Relaxed crystal structures

BeCdSi2P4 (I-4), relaxed in r2SCANh:
{"group": "I-4", "cell": {"a": 5.372, "c": 10.438}, "sites": [["Be", "2a", 0, 0, 0], ["Cd", "2c", 0, 0.5, 0.25], ["Si", "2b", 0, 0, 0.5], ["Si", "2d", 0, 0.5, 0.75], ["P", "8g", 0.226, 0.2671, 0.8856]]}

BeZnSi2P4 (I-4), relaxed in r2SCANh:
{"group": "I-4", "cell": {"a": 5.241, "c": 10.336}, "sites": [["Be", "2a", 0, 0, 0], ["Zn", "2c", 0, 0.5, 0.25], ["Si", "2b", 0, 0, 0.5], ["Si", "2d", 0, 0.5, 0.75], ["P", "8g", 0.237, 0.2526, 0.8805]]}

BeHgSi2P4 (I-4), relaxed in r2SCANh:
{"group": "I-4", "cell": {"a": 5.356, "c": 10.46}, "sites": [["Be", "2a", 0, 0, 0], ["Hg", "2c", 0, 0.5, 0.25], ["Si", "2b", 0, 0, 0.5], ["Si", "2d", 0, 0.5, 0.75], ["P", "8g", 0.2257, 0.2664, 0.8855]]}

BeHgGe2As4 (I-4), relaxed in r2SCANh:
{"group": "I-4", "cell": {"a": 5.646, "c": 11.167}, "sites": [["Be", "2a", 0, 0, 0], ["Hg", "2c", 0, 0.5, 0.25], ["Ge", "2b", 0, 0, 0.5], ["Ge", "2d", 0, 0.5, 0.75], ["As", "8g", 0.2252, 0.2504, 0.8849]]}
